Relaxed structures: Zn2In3

One point defect at a time was put into Zn2In3: Zn vacancy; In-on-Zn antisite. The perfect cell has 30 atoms. Its lattice was held, and the atoms relaxed.

A neutral Zn vacancy in Zn2In3 (P63/mmc), 30-atom cell, relaxed in r2SCAN:
{"group": "P31m", "cell": {"a": 7.77, "c": 12.904}, "sites": [["In", "1a", 0, 0, 0.0683], ["In", "1a", 0, 0, 0.4315], ["In", "2b", "1/3", "2/3", 0.0669], ["In", "2b", "1/3", "2/3", 0.4316], ["In", "3c", 0, 0.32, 0.7553], ["In", "3c", 0, 0.3313, 0.2474], ["In", "3c", 0, 0.6659, 0.5718], ["In", "3c", 0, 0.6934, 0.9247], ["Zn", "1a", 0, 0, 0.6532], ["Zn", "2b", "1/3", "2/3", 0.6526], ["Zn", "2b", "1/3", "2/3", 0.8511], ["Zn", "3c", 0, 0.6643, 0.1489], ["Zn", "3c", 0, 0.6668, 0.3495]]}

A neutral Zn vacancy in Zn2In3 (P63/mmc), 30-atom cell, relaxed in PBEsol:
{"group": "P31m", "cell": {"a": 7.722, "c": 12.828}, "sites": [["In", "1a", 0, 0, 0.5681], ["In", "1a", 0, 0, 0.9288], ["In", "2b", "1/3", "2/3", 0.5692], ["In", "2b", "1/3", "2/3", 0.9332], ["In", "3c", 0, 0.3014, 0.0777], ["In", "3c", 0, 0.3331, 0.4273], ["In", "3c", 0, 0.6683, 0.7522], ["In", "3c", 0, 0.6762, 0.2454], ["Zn", "1a", 0, 0, 0.3434], ["Zn", "2b", "1/3", "2/3", 0.1481], ["Zn", "2b", "1/3", "2/3", 0.3475], ["Zn", "3c", 0, 0.3327, 0.6503], ["Zn", "3c", 0, 0.3364, 0.8515]]}

A neutral In-on-Zn antisite in Zn2In3 (P63/mmc), 30-atom cell, relaxed in r2SCAN:
{"group": "P31m", "cell": {"a": 7.77, "c": 12.904}, "sites": [["In", "1a", 0, 0, 0.0822], ["In", "1a", 0, 0, 0.4262], ["In", "1a", 0, 0, 0.8528], ["In", "2b", "1/3", "2/3", 0.0728], ["In", "2b", "1/3", "2/3", 0.4297], ["In", "3c", 0, 0.3331, 0.2525], ["In", "3c", 0, 0.3456, 0.7415], ["In", "3c", 0, 0.6473, 0.9358], ["In", "3c", 0, 0.667, 0.5675], ["Zn", "1a", 0, 0, 0.6426], ["Zn", "2b", "1/3", "2/3", 0.6474], ["Zn", "2b", "1/3", "2/3", 0.8476], ["Zn", "3c", 0, 0.6637, 0.1529], ["Zn", "3c", 0, 0.6647, 0.3501]]}

A neutral In-on-Zn antisite in Zn2In3 (P63/mmc), 30-atom cell, relaxed in PBEsol:
{"group": "P31m", "cell": {"a": 7.722, "c": 12.828}, "sites": [["In", "1a", 0, 0, 0.1468], ["In", "1a", 0, 0, 0.5745], ["In", "1a", 0, 0, 0.9173], ["In", "2b", "1/3", "2/3", 0.571], ["In", "2b", "1/3", "2/3", 0.9263], ["In", "3c", 0, 0.3329, 0.4318], ["In", "3c", 0, 0.3531, 0.0648], ["In", "3c", 0, 0.6551, 0.2582], ["In", "3c", 0, 0.6669, 0.7476], ["Zn", "1a", 0, 0, 0.3574], ["Zn", "2b", "1/3", "2/3", 0.1527], ["Zn", "2b", "1/3", "2/3", 0.3529], ["Zn", "3c", 0, 0.3353, 0.6498], ["Zn", "3c", 0, 0.3362, 0.8472]]}
